Relaxed structures from a DFT study of an adlayer of atomic Si on Ni/Si-terminated NiSi(010) (axes b < a < c)

They can include metastable forms and reference structures, such as a clean host or a free molecule. Learned potentials proposed many of the starting structures, and made any amorphous part.

A slab (Ni40Si41), relaxed in rev-vdW-DF2 with the first 32 atoms held:
81
Lattice="11.2008 0 0 -5.6004 10.3126 0 0 0 22.5" pbc="T T F"
Ni 1.742 0.04 6
Ni 7.342 0.04 6
Si -0.473 0.931 6
Si 5.128 0.931 6
Ni 1.058 2.618 6
Ni 6.659 2.618 6
Si 3.273 3.509 6
Si 8.873 3.509 6
Ni 1.742 5.196 6
Ni 7.343 5.196 6
Si -0.473 6.087 6
Si 5.128 6.087 6
Ni 1.058 7.774 6
Ni 6.659 7.774 6
Si -2.328 8.666 6
Si 3.273 8.666 6
Si 2.328 1.647 7.682
Si 7.928 1.647 7.682
Ni -1.058 2.538 7.682
Ni 4.542 2.538 7.682
Si 0.473 4.225 7.682
Si 6.073 4.225 7.682
Ni -1.742 5.117 7.682
Ni 3.858 5.117 7.682
Si -3.273 6.803 7.682
Si 2.328 6.803 7.682
Ni -1.058 7.695 7.682
Ni 4.542 7.695 7.682
Si 0.473 9.382 7.682
Si 6.073 9.382 7.682
Ni -1.742 10.273 7.682
Ni 3.858 10.273 7.682
Si 5.154 0.919 9.335
Si 3.239 3.512 9.323
Si 5.141 6.106 9.337
Si -2.336 8.666 9.343
Si 3.261 8.695 9.342
Ni 1.741 0.051 9.351
Ni 7.354 0.059 9.36
Si -0.488 0.957 9.371
Ni 1.042 2.626 9.358
Ni 6.676 2.628 9.376
Si 8.893 3.52 9.381
Ni 1.735 5.214 9.353
Ni 7.355 5.2 9.364
Si -0.483 6.078 9.376
Ni 1.047 7.783 9.366
Ni 6.665 7.789 9.351
Ni 4.521 2.515 10.942
Si 2.344 1.644 11.031
Si 0.496 4.209 11.026
Si 5.998 4.245 10.996
Ni 3.845 5.128 10.966
Si -3.262 6.789 11.043
Si 2.328 6.806 11.047
Ni -1.08 7.692 11.038
Ni 4.512 7.726 10.986
Si 0.469 9.376 11.033
Si 6.078 9.38 11.022
Ni -1.72 10.252 11.008
Si 7.928 1.644 11.083
Ni -1.085 2.551 11.114
Ni -1.711 5.099 11.118
Ni 3.888 10.303 11.072
Ni 6.512 2.645 12.532
Ni 1.793 0.054 12.568
Ni 7.316 0.059 12.599
Si 3.28 3.46 12.63
Ni 1.783 5.201 12.59
Ni 7.184 5.282 12.555
Ni 1.099 7.832 12.597
Ni 6.625 7.8 12.557
Si -0.31 0.849 12.697
Si 5.148 0.858 12.687
Ni 1.097 2.648 12.674
Si 8.559 3.518 12.734
Si 5.056 6.12 12.681
Si -0.383 6.181 12.741
Si -2.418 8.601 12.703
Si 3.235 8.647 12.695
Si -0.506 3.932 13.596

A slab (Ni40Si41), relaxed in rev-vdW-DF2 with the first 32 atoms held:
81
Lattice="11.2008 0 0 -5.6004 10.3126 0 0 0 22.5" pbc="T T F"
Ni 1.742 0.04 6
Ni 7.342 0.04 6
Si -0.473 0.931 6
Si 5.128 0.931 6
Ni 1.058 2.618 6
Ni 6.659 2.618 6
Si 3.273 3.509 6
Si 8.873 3.509 6
Ni 1.742 5.196 6
Ni 7.343 5.196 6
Si -0.473 6.087 6
Si 5.128 6.087 6
Ni 1.058 7.774 6
Ni 6.659 7.774 6
Si -2.328 8.666 6
Si 3.273 8.666 6
Si 2.328 1.647 7.682
Si 7.928 1.647 7.682
Ni -1.058 2.538 7.682
Ni 4.542 2.538 7.682
Si 0.473 4.225 7.682
Si 6.073 4.225 7.682
Ni -1.742 5.117 7.682
Ni 3.858 5.117 7.682
Si -3.273 6.803 7.682
Si 2.328 6.803 7.682
Ni -1.058 7.695 7.682
Ni 4.542 7.695 7.682
Si 0.473 9.382 7.682
Si 6.073 9.382 7.682
Ni -1.742 10.273 7.682
Ni 3.858 10.273 7.682
Si -0.462 0.935 9.342
Si 5.147 0.957 9.339
Si 8.852 3.496 9.338
Si -0.436 6.091 9.323
Si -2.337 8.681 9.339
Ni 7.359 0.044 9.363
Ni 1.738 0.05 9.354
Ni 1.061 2.633 9.352
Ni 6.65 2.641 9.356
Si 3.289 3.533 9.371
Ni 1.76 5.201 9.362
Ni 7.327 5.202 9.376
Si 5.11 6.102 9.381
Ni 1.07 7.795 9.354
Ni 6.649 7.782 9.363
Si 3.289 8.653 9.38
Ni -1.721 5.098 10.941
Si 2.322 1.645 11.022
Si 7.926 1.645 11.035
Ni -1.082 2.513 11.019
Si 0.454 4.216 11.035
Si -3.203 6.82 10.997
Si 2.308 6.791 11.026
Ni -1.044 7.701 10.97
Si 0.471 9.385 11.044
Si 6.06 9.365 11.044
Ni -1.712 10.305 10.984
Ni 3.879 10.278 11.029
Ni 4.516 2.561 11.062
Si 6.073 4.219 11.08
Ni 3.886 5.13 11.11
Ni 4.511 7.676 11.129
Ni 7.485 5.221 12.533
Ni 1.775 0.062 12.555
Ni 7.291 0.102 12.596
Ni 1.012 2.63 12.573
Ni 6.677 2.641 12.602
Si -0.474 6.036 12.627
Ni 1.026 7.782 12.591
Ni 6.813 7.856 12.56
Si -0.385 0.863 12.707
Si 5.154 0.915 12.706
Si 3.118 3.424 12.687
Si 8.848 3.437 12.695
Ni 1.707 5.225 12.669
Si 5.435 6.089 12.736
Si -2.259 8.7 12.676
Si 3.19 8.786 12.747
Si 3.297 6.536 13.588

A slab (Ni40Si41), relaxed in rev-vdW-DF2 with the first 32 atoms held:
81
Lattice="11.2008 0 0 -5.6004 10.3126 0 0 0 22.5" pbc="T T F"
Ni 1.742 0.04 6
Ni 7.342 0.04 6
Si -0.473 0.931 6
Si 5.128 0.931 6
Ni 1.058 2.618 6
Ni 6.659 2.618 6
Si 3.273 3.509 6
Si 8.873 3.509 6
Ni 1.742 5.196 6
Ni 7.343 5.196 6
Si -0.473 6.087 6
Si 5.128 6.087 6
Ni 1.058 7.774 6
Ni 6.659 7.774 6
Si -2.328 8.666 6
Si 3.273 8.666 6
Si 2.328 1.647 7.682
Si 7.928 1.647 7.682
Ni -1.058 2.538 7.682
Ni 4.542 2.538 7.682
Si 0.473 4.225 7.682
Si 6.073 4.225 7.682
Ni -1.742 5.117 7.682
Ni 3.858 5.117 7.682
Si -3.273 6.803 7.682
Si 2.328 6.803 7.682
Ni -1.058 7.695 7.682
Ni 4.542 7.695 7.682
Si 0.473 9.382 7.682
Si 6.073 9.382 7.682
Ni -1.742 10.273 7.682
Ni 3.858 10.273 7.682
Si -0.437 0.946 9.319
Si 8.856 3.526 9.325
Ni 1.76 5.197 9.347
Si -0.449 6.101 9.34
Si 5.144 6.095 9.339
Si 3.241 8.66 9.333
Ni 7.313 0.047 9.374
Ni 1.756 0.051 9.359
Si 5.099 0.928 9.39
Ni 1.079 2.635 9.354
Ni 6.641 2.625 9.354
Si 3.284 3.497 9.365
Ni 7.344 5.211 9.352
Ni 1.052 7.789 9.361
Ni 6.67 7.792 9.369
Si -2.31 8.696 9.377
Ni 3.848 10.284 10.924
Si 7.967 1.687 10.998
Ni -1.056 2.561 10.966
Si 0.489 4.222 11.034
Si 6.06 4.208 11.028
Ni -1.702 5.127 10.997
Ni 3.874 5.117 11.006
Si -3.233 6.809 11.022
Si 2.336 6.787 11.036
Ni 4.519 7.684 11.001
Si 6.023 9.393 11.013
Si 2.317 1.614 11.079
Ni 4.529 2.53 11.081
Ni -1.066 7.692 11.051
Si 0.453 9.382 11.077
Ni -1.731 10.263 11.124
Ni 7.427 0.105 12.516
Ni 7.359 5.225 12.537
Ni 6.637 7.792 12.508
Ni 1.618 0.062 12.63
Si 10.702 0.91 12.615
Ni 1.021 2.641 12.597
Ni 6.749 2.692 12.577
Ni 1.748 5.219 12.594
Si 5.208 6.046 12.645
Ni 1.089 7.8 12.579
Si 3.22 8.653 12.637
Si 5.32 0.955 12.74
Si 3.184 3.491 12.671
Si 8.883 3.521 12.674
Si -0.381 6.053 12.667
Si -2.416 8.527 12.797
Si 3.45 0.244 13.939

A slab (Ni40Si44), relaxed in rev-vdW-DF2 with the first 32 atoms held:
84
Lattice="11.2008 0 0 -5.6004 10.3126 0 0 0 22.5" pbc="T T F"
Ni 1.742 0.04 6
Ni 7.342 0.04 6
Si -0.473 0.931 6
Si 5.128 0.931 6
Ni 1.058 2.618 6
Ni 6.659 2.618 6
Si 3.273 3.509 6
Si 8.873 3.509 6
Ni 1.742 5.196 6
Ni 7.343 5.196 6
Si -0.473 6.087 6
Si 5.128 6.087 6
Ni 1.058 7.774 6
Ni 6.659 7.774 6
Si -2.328 8.666 6
Si 3.273 8.666 6
Si 2.328 1.647 7.682
Si 7.928 1.647 7.682
Ni -1.058 2.538 7.682
Ni 4.542 2.538 7.682
Si 0.473 4.225 7.682
Si 6.073 4.225 7.682
Ni -1.742 5.117 7.682
Ni 3.858 5.117 7.682
Si -3.273 6.803 7.682
Si 2.328 6.803 7.682
Ni -1.058 7.695 7.682
Ni 4.542 7.695 7.682
Si 0.473 9.382 7.682
Si 6.073 9.382 7.682
Ni -1.742 10.273 7.682
Ni 3.858 10.273 7.682
Si -0.394 0.948 9.281
Ni 6.637 2.625 9.337
Si 8.866 3.552 9.329
Si 3.23 8.644 9.316
Ni 7.306 0.041 9.367
Ni 1.78 0.053 9.351
Si 5.089 0.946 9.396
Ni 1.104 2.643 9.382
Si 3.298 3.519 9.381
Ni 1.727 5.192 9.361
Ni 7.339 5.219 9.36
Si -0.512 6.089 9.389
Si 5.131 6.103 9.354
Ni 1.028 7.781 9.355
Ni 6.686 7.786 9.378
Si -2.295 8.691 9.391
Ni 3.872 10.283 10.841
Si 8.007 1.702 10.921
Ni -1.029 2.521 10.937
Si 6.059 4.211 10.988
Si 0.428 4.253 11.042
Ni 3.857 5.118 11.039
Si 2.359 6.809 10.959
Ni 4.523 7.706 11.003
Si 6.054 9.396 10.994
Si 2.35 1.628 11.093
Ni 4.527 2.543 11.126
Ni -1.782 5.072 11.102
Si -3.267 6.754 11.08
Ni -1.068 7.69 11.087
Si 0.458 9.36 11.075
Ni -1.705 10.28 11.134
Ni 7.437 0.108 12.452
Ni 6.671 7.818 12.52
Ni 1.629 0.068 12.625
Si 10.699 0.861 12.629
Ni 1.012 2.639 12.559
Ni 6.807 2.604 12.581
Ni 1.711 5.282 12.605
Ni 1.222 7.804 12.61
Ni 7.185 5.139 12.71
Si -0.386 6.133 12.691
Si 5.15 6.167 12.725
Si 3.398 8.858 12.714
Si 5.35 0.924 12.816
Si 8.981 3.294 12.791
Si 3.111 3.551 12.79
Si -2.383 8.577 12.808
Si 5.309 3.756 13.69
Si 3.044 6.65 13.774
Si 3.443 0.275 13.974
Si -2.123 5.296 13.979

A slab (Ni40Si44), relaxed in rev-vdW-DF2 with the first 32 atoms held:
84
Lattice="11.2008 0 0 -5.6004 10.3126 0 0 0 22.5" pbc="T T F"
Ni 1.742 0.04 6
Ni 7.342 0.04 6
Si -0.473 0.931 6
Si 5.128 0.931 6
Ni 1.058 2.618 6
Ni 6.659 2.618 6
Si 3.273 3.509 6
Si 8.873 3.509 6
Ni 1.742 5.196 6
Ni 7.343 5.196 6
Si -0.473 6.087 6
Si 5.128 6.087 6
Ni 1.058 7.774 6
Ni 6.659 7.774 6
Si -2.328 8.666 6
Si 3.273 8.666 6
Si 2.328 1.647 7.682
Si 7.928 1.647 7.682
Ni -1.058 2.538 7.682
Ni 4.542 2.538 7.682
Si 0.473 4.225 7.682
Si 6.073 4.225 7.682
Ni -1.742 5.117 7.682
Ni 3.858 5.117 7.682
Si -3.273 6.803 7.682
Si 2.328 6.803 7.682
Ni -1.058 7.695 7.682
Ni 4.542 7.695 7.682
Si 0.473 9.382 7.682
Si 6.073 9.382 7.682
Ni -1.742 10.273 7.682
Ni 3.858 10.273 7.682
Si -0.428 0.947 9.31
Ni 6.636 2.613 9.345
Si 8.846 3.515 9.319
Ni 7.326 5.219 9.349
Si -0.458 6.111 9.332
Si 3.241 8.653 9.329
Ni 7.312 0.041 9.382
Ni 1.763 0.059 9.358
Si 5.087 0.932 9.406
Ni 1.096 2.633 9.384
Si 3.307 3.524 9.385
Ni 1.751 5.193 9.354
Si 5.11 6.095 9.373
Ni 1.049 7.796 9.369
Ni 6.667 7.79 9.37
Si -2.302 8.713 9.376
Ni -1.77 5.135 10.941
Ni 3.855 10.276 10.912
Si 7.988 1.7 10.98
Ni -1.046 2.53 10.972
Si 0.432 4.239 11
Si 6.047 4.201 10.968
Si 2.311 6.746 11.014
Si -3.255 6.812 11.029
Ni -1.063 7.709 11.049
Ni 4.497 7.691 11.018
Si 6.042 9.379 10.994
Si 2.341 1.627 11.097
Ni 4.535 2.53 11.114
Ni 3.862 5.105 11.121
Si 0.487 9.371 11.105
Ni -1.694 10.268 11.16
Ni 7.443 0.12 12.525
Ni 6.674 7.8 12.516
Ni 1.635 0.057 12.615
Si 10.727 0.824 12.633
Ni 6.782 2.673 12.628
Si 8.851 3.593 12.64
Ni 7.204 5.215 12.584
Ni 1.125 7.719 12.618
Ni 0.965 2.622 12.665
Si -0.579 6.145 12.696
Si 3.278 8.748 12.703
Si 5.357 0.944 12.831
Si 3.085 3.495 12.768
Ni 1.534 5.149 12.764
Si 5.098 6.23 12.831
Si -2.392 8.554 12.827
Si 5.238 3.838 13.656
Si 2.935 6.564 13.82
Si -0.38 3.992 13.928
Si 3.438 0.281 13.973

A slab (Ni40Si44), relaxed in rev-vdW-DF2 with the first 32 atoms held:
84
Lattice="11.2008 0 0 -5.6004 10.3126 0 0 0 22.5" pbc="T T F"
Ni 1.742 0.04 6
Ni 7.342 0.04 6
Si -0.473 0.931 6
Si 5.128 0.931 6
Ni 1.058 2.618 6
Ni 6.659 2.618 6
Si 3.273 3.509 6
Si 8.873 3.509 6
Ni 1.742 5.196 6
Ni 7.343 5.196 6
Si -0.473 6.087 6
Si 5.128 6.087 6
Ni 1.058 7.774 6
Ni 6.659 7.774 6
Si -2.328 8.666 6
Si 3.273 8.666 6
Si 2.328 1.647 7.682
Si 7.928 1.647 7.682
Ni -1.058 2.538 7.682
Ni 4.542 2.538 7.682
Si 0.473 4.225 7.682
Si 6.073 4.225 7.682
Ni -1.742 5.117 7.682
Ni 3.858 5.117 7.682
Si -3.273 6.803 7.682
Si 2.328 6.803 7.682
Ni -1.058 7.695 7.682
Ni 4.542 7.695 7.682
Si 0.473 9.382 7.682
Si 6.073 9.382 7.682
Ni -1.742 10.273 7.682
Ni 3.858 10.273 7.682
Si 5.152 0.95 9.32
Si 3.235 3.515 9.325
Si 5.136 6.15 9.337
Si -2.34 8.661 9.338
Ni 1.722 0.035 9.374
Ni 7.36 0.043 9.352
Si -0.489 0.933 9.374
Ni 1.035 2.622 9.352
Ni 6.683 2.641 9.356
Si 8.914 3.531 9.387
Ni 1.713 5.202 9.389
Ni 7.357 5.208 9.357
Si -0.474 6.069 9.367
Ni 1.066 7.784 9.366
Ni 6.662 7.797 9.357
Si 3.316 8.679 9.392
Ni 3.853 5.151 10.929
Si 2.368 1.648 10.966
Si 7.977 1.632 10.978
Ni 4.526 2.549 10.962
Si 6.01 4.269 10.967
Si -3.251 6.766 11.028
Si 2.364 6.857 11.014
Ni -1.043 7.675 10.985
Si 0.417 9.427 10.991
Ni -1.747 10.272 10.966
Ni -1.051 2.506 11.119
Si 0.479 4.162 11.104
Ni -1.707 5.087 11.108
Ni 4.533 7.687 11.143
Si 6.101 9.333 11.107
Ni 3.888 10.264 11.096
Ni 6.691 2.678 12.44
Ni 1.795 5.252 12.503
Ni 1.027 7.866 12.496
Ni 7.282 0.105 12.618
Si 5.196 0.984 12.627
Ni 1.282 2.607 12.646
Ni 7.245 5.181 12.589
Si -2.327 8.578 12.617
Ni 1.862 0.048 12.661
Si -0.235 0.893 12.687
Si 3.392 3.664 12.713
Si -0.313 6.099 12.714
Ni 6.777 7.755 12.665
Si 5.089 5.905 12.81
Si 3.097 8.675 12.818
Si 8.831 3.476 12.865
Si 8.894 1.157 13.739
Si 3.197 1.475 13.819
Si -2.21 5.587 13.957
Si 4.953 7.918 14.006

A slab (Ni40Si48), relaxed in rev-vdW-DF2 with the first 32 atoms held:
88
Lattice="11.2008 0 0 -5.6004 10.3126 0 0 0 22.5" pbc="T T F"
Ni 1.742 0.04 6
Ni 7.342 0.04 6
Si -0.473 0.931 6
Si 5.128 0.931 6
Ni 1.058 2.618 6
Ni 6.659 2.618 6
Si 3.273 3.509 6
Si 8.873 3.509 6
Ni 1.742 5.196 6
Ni 7.343 5.196 6
Si -0.473 6.087 6
Si 5.128 6.087 6
Ni 1.058 7.774 6
Ni 6.659 7.774 6
Si -2.328 8.666 6
Si 3.273 8.666 6
Si 2.328 1.647 7.682
Si 7.928 1.647 7.682
Ni -1.058 2.538 7.682
Ni 4.542 2.538 7.682
Si 0.473 4.225 7.682
Si 6.073 4.225 7.682
Ni -1.742 5.117 7.682
Ni 3.858 5.117 7.682
Si -3.273 6.803 7.682
Si 2.328 6.803 7.682
Ni -1.058 7.695 7.682
Ni 4.542 7.695 7.682
Si 0.473 9.382 7.682
Si 6.073 9.382 7.682
Ni -1.742 10.273 7.682
Ni 3.858 10.273 7.682
Si -0.438 0.933 9.312
Si 8.817 3.494 9.295
Ni 7.32 5.208 9.342
Si -0.413 6.09 9.28
Si -2.361 8.704 9.329
Si 3.257 8.671 9.342
Ni 7.323 0.048 9.379
Ni 1.751 0.068 9.39
Si 5.103 0.943 9.397
Ni 1.094 2.615 9.367
Ni 6.638 2.628 9.383
Si 3.31 3.519 9.391
Ni 1.765 5.197 9.355
Si 5.111 6.089 9.367
Ni 1.06 7.811 9.359
Ni 6.648 7.791 9.364
Ni -1.054 2.541 10.927
Ni -1.757 5.116 10.869
Ni -1.059 7.693 10.896
Si 7.968 1.654 11.018
Si 0.473 4.194 10.975
Si -3.334 6.725 11.043
Si 2.291 6.775 11.029
Ni 4.517 7.69 11.015
Si 6.056 9.383 11.03
Ni 3.879 10.283 10.969
Si 2.344 1.651 11.123
Ni 4.553 2.555 11.11
Si 6.091 4.242 11.06
Ni 3.863 5.141 11.107
Si 0.484 9.37 11.1
Ni -1.733 10.277 11.124
Si -0.498 6.116 12.533
Ni 7.392 0.077 12.637
Ni 6.791 2.646 12.649
Ni 6.632 7.761 12.643
Si -2.443 8.527 12.557
Si -0.417 1.06 12.675
Ni 1.102 2.677 12.719
Si 8.886 3.563 12.658
Ni 1.562 5.139 12.711
Ni 1.075 7.737 12.727
Si 3.238 8.671 12.697
Si 5.303 0.972 12.789
Si 3.205 3.568 12.801
Ni 7.251 5.189 12.825
Ni -3.943 10.305 12.756
Si 5.092 6.175 12.886
Si 5.33 3.78 13.844
Si 2.913 6.488 13.852
Si -0.333 3.971 14.013
Si 5.478 9.129 13.993
Si 3.577 0.065 14.092
Si 9.145 0.292 14.203
Si -0.801 7.999 14.244
Si -2.121 5.814 14.288

A slab (Ni40Si48), relaxed in rev-vdW-DF2 with the first 32 atoms held:
88
Lattice="11.2008 0 0 -5.6004 10.3126 0 0 0 22.5" pbc="T T F"
Ni 1.742 0.04 6
Ni 7.342 0.04 6
Si -0.473 0.931 6
Si 5.128 0.931 6
Ni 1.058 2.618 6
Ni 6.659 2.618 6
Si 3.273 3.509 6
Si 8.873 3.509 6
Ni 1.742 5.196 6
Ni 7.343 5.196 6
Si -0.473 6.087 6
Si 5.128 6.087 6
Ni 1.058 7.774 6
Ni 6.659 7.774 6
Si -2.328 8.666 6
Si 3.273 8.666 6
Si 2.328 1.647 7.682
Si 7.928 1.647 7.682
Ni -1.058 2.538 7.682
Ni 4.542 2.538 7.682
Si 0.473 4.225 7.682
Si 6.073 4.225 7.682
Ni -1.742 5.117 7.682
Ni 3.858 5.117 7.682
Si -3.273 6.803 7.682
Si 2.328 6.803 7.682
Ni -1.058 7.695 7.682
Ni 4.542 7.695 7.682
Si 0.473 9.382 7.682
Si 6.073 9.382 7.682
Ni -1.742 10.273 7.682
Ni 3.858 10.273 7.682
Si -0.427 0.949 9.307
Si 8.83 3.503 9.307
Si -0.436 6.083 9.311
Ni 6.656 7.781 9.345
Si -2.341 8.7 9.331
Si 3.244 8.653 9.332
Ni 7.325 0.046 9.373
Ni 1.758 0.064 9.382
Si 5.116 0.945 9.383
Ni 1.085 2.633 9.38
Ni 6.644 2.624 9.373
Si 3.292 3.517 9.381
Ni 1.748 5.206 9.369
Ni 7.322 5.202 9.35
Si 5.113 6.093 9.357
Ni 1.057 7.808 9.361
Ni -1.767 5.111 10.941
Ni -1.039 7.691 10.918
Ni 3.881 10.267 10.918
Si 7.96 1.645 11.022
Ni -1.062 2.56 10.956
Si 0.446 4.226 11.019
Si 6.05 4.238 11.031
Si -3.338 6.734 11.026
Ni 4.518 7.693 11.014
Si 6.099 9.32 11.017
Si 2.345 1.647 11.113
Ni 4.533 2.541 11.095
Ni 3.838 5.148 11.052
Si 2.279 6.804 11.054
Si 0.511 9.371 11.126
Ni -1.715 10.286 11.086
Si -0.354 0.952 12.517
Si -2.392 8.572 12.544
Ni 6.743 2.648 12.621
Ni 7.425 0.103 12.694
Ni 1.075 2.676 12.669
Si 8.814 3.584 12.684
Ni 1.59 5.221 12.662
Si -0.538 6.077 12.679
Si 3.264 8.711 12.74
Ni -3.914 10.277 12.722
Si 5.295 0.963 12.78
Si 3.148 3.603 12.773
Ni 7.168 5.163 12.821
Si 5.037 6.169 12.844
Ni 1.066 7.749 12.792
Ni 6.715 7.692 12.752
Si 5.268 3.767 13.803
Si 2.907 6.516 13.891
Si 5.433 9.167 13.973
Si 3.572 0.097 14.112
Si -0.735 2.765 14.132
Si -2.561 6.455 14.076
Si 9.2 0.532 14.232
Si -0.788 8.171 14.305

A slab (Ni40Si48), relaxed in rev-vdW-DF2 with the first 32 atoms held:
88
Lattice="11.2008 0 0 -5.6004 10.3126 0 0 0 22.5" pbc="T T F"
Ni 1.742 0.04 6
Ni 7.342 0.04 6
Si -0.473 0.931 6
Si 5.128 0.931 6
Ni 1.058 2.618 6
Ni 6.659 2.618 6
Si 3.273 3.509 6
Si 8.873 3.509 6
Ni 1.742 5.196 6
Ni 7.343 5.196 6
Si -0.473 6.087 6
Si 5.128 6.087 6
Ni 1.058 7.774 6
Ni 6.659 7.774 6
Si -2.328 8.666 6
Si 3.273 8.666 6
Si 2.328 1.647 7.682
Si 7.928 1.647 7.682
Ni -1.058 2.538 7.682
Ni 4.542 2.538 7.682
Si 0.473 4.225 7.682
Si 6.073 4.225 7.682
Ni -1.742 5.117 7.682
Ni 3.858 5.117 7.682
Si -3.273 6.803 7.682
Si 2.328 6.803 7.682
Ni -1.058 7.695 7.682
Ni 4.542 7.695 7.682
Si 0.473 9.382 7.682
Si 6.073 9.382 7.682
Ni -1.742 10.273 7.682
Ni 3.858 10.273 7.682
Si 3.27 3.494 9.342
Si 8.87 3.495 9.341
Ni 1.745 5.204 9.342
Ni 7.345 5.204 9.341
Si -0.441 6.088 9.312
Si 5.159 6.088 9.312
Si -2.356 8.694 9.327
Si 3.245 8.694 9.328
Ni 1.731 0.05 9.387
Ni 7.331 0.05 9.387
Si -0.466 0.942 9.364
Si 5.135 0.942 9.364
Ni 1.069 2.623 9.381
Ni 6.669 2.623 9.382
Ni 1.055 7.801 9.363
Ni 6.655 7.801 9.363
Ni -1.756 5.13 10.939
Ni 3.845 5.13 10.94
Ni -1.084 7.678 10.94
Ni 4.516 7.678 10.94
Si 2.381 1.654 11.044
Si 7.981 1.654 11.044
Si 0.48 4.231 11.018
Si 6.08 4.231 11.019
Ni -1.713 10.275 11.041
Ni 3.888 10.276 11.041
Ni -1.043 2.557 11.051
Ni 4.559 2.556 11.052
Si -3.382 6.718 11.066
Si 2.218 6.719 11.066
Si 0.466 9.356 11.105
Si 6.066 9.356 11.105
Si -2.503 8.611 12.54
Si 3.097 8.611 12.54
Ni 1.757 0.095 12.646
Ni 7.358 0.095 12.647
Si -0.325 0.975 12.741
Si 5.275 0.974 12.741
Ni 1.162 2.652 12.651
Ni 6.762 2.652 12.651
Si 3.223 3.619 12.726
Si 8.822 3.619 12.725
Si -0.65 6.089 12.745
Si 4.95 6.089 12.746
Ni 1.531 5.154 12.83
Ni 7.13 5.154 12.832
Ni 0.99 7.692 12.774
Ni 6.59 7.692 12.774
Si -0.309 3.78 13.859
Si 5.292 3.78 13.86
Si 3.56 0.126 14.097
Si 9.163 0.123 14.097
Si -2.779 6.609 14.109
Si 2.823 6.606 14.109
Si -0.874 8.151 14.289
Si 4.727 8.15 14.289

A slab (Ni40Si48), relaxed in rev-vdW-DF2 with the first 32 atoms held:
88
Lattice="11.2008 0 0 -5.6004 10.3126 0 0 0 22.5" pbc="T T F"
Ni 1.742 0.04 6
Ni 7.342 0.04 6
Si -0.473 0.931 6
Si 5.128 0.931 6
Ni 1.058 2.618 6
Ni 6.659 2.618 6
Si 3.273 3.509 6
Si 8.873 3.509 6
Ni 1.742 5.196 6
Ni 7.343 5.196 6
Si -0.473 6.087 6
Si 5.128 6.087 6
Ni 1.058 7.774 6
Ni 6.659 7.774 6
Si -2.328 8.666 6
Si 3.273 8.666 6
Si 2.328 1.647 7.682
Si 7.928 1.647 7.682
Ni -1.058 2.538 7.682
Ni 4.542 2.538 7.682
Si 0.473 4.225 7.682
Si 6.073 4.225 7.682
Ni -1.742 5.117 7.682
Ni 3.858 5.117 7.682
Si -3.273 6.803 7.682
Si 2.328 6.803 7.682
Ni -1.058 7.695 7.682
Ni 4.542 7.695 7.682
Si 0.473 9.382 7.682
Si 6.073 9.382 7.682
Ni -1.742 10.273 7.682
Ni 3.858 10.273 7.682
Si -0.464 0.945 9.346
Si 8.842 3.501 9.318
Ni 7.32 5.202 9.343
Si -0.423 6.086 9.292
Si -2.355 8.695 9.322
Ni 7.327 0.047 9.395
Ni 1.742 0.052 9.378
Si 5.123 0.944 9.379
Ni 1.079 2.616 9.37
Ni 6.653 2.626 9.381
Si 3.296 3.521 9.373
Ni 1.763 5.21 9.355
Si 5.108 6.1 9.365
Ni 1.062 7.81 9.359
Ni 6.647 7.79 9.357
Si 3.261 8.678 9.355
Ni -1.751 5.124 10.906
Ni -1.061 7.675 10.908
Si 7.97 1.667 11.036
Ni -1.055 2.561 10.996
Si 0.467 4.22 10.967
Si 6.065 4.247 11.037
Si -3.344 6.721 11.024
Ni 4.509 7.695 11.039
Si 6.063 9.361 11.031
Ni 3.879 10.282 11.025
Si 2.372 1.637 11.053
Ni 4.557 2.553 11.079
Ni 3.833 5.153 11.066
Si 2.232 6.762 11.071
Si 0.487 9.343 11.115
Ni -1.721 10.274 11.078
Si -2.425 8.59 12.532
Ni 7.384 0.084 12.639
Ni 1.143 2.634 12.626
Ni 1.659 0.001 12.724
Si -0.405 1.064 12.708
Ni 6.77 2.659 12.656
Si 8.819 3.649 12.698
Si -0.646 6.096 12.72
Ni 6.687 7.68 12.736
Si 3.182 8.631 12.73
Si 5.293 0.978 12.765
Si 3.193 3.581 12.76
Ni 1.49 5.115 12.768
Ni 1.004 7.695 12.787
Ni 7.109 5.164 12.867
Si 4.98 6.193 12.879
Si 5.281 3.769 13.843
Si -0.319 3.768 13.855
Si 2.834 6.473 13.936
Si 5.474 9.134 13.936
Si 3.564 0.114 14.086
Si -2.712 6.558 14.114
Si 9.125 0.299 14.188
Si -0.861 8.145 14.332
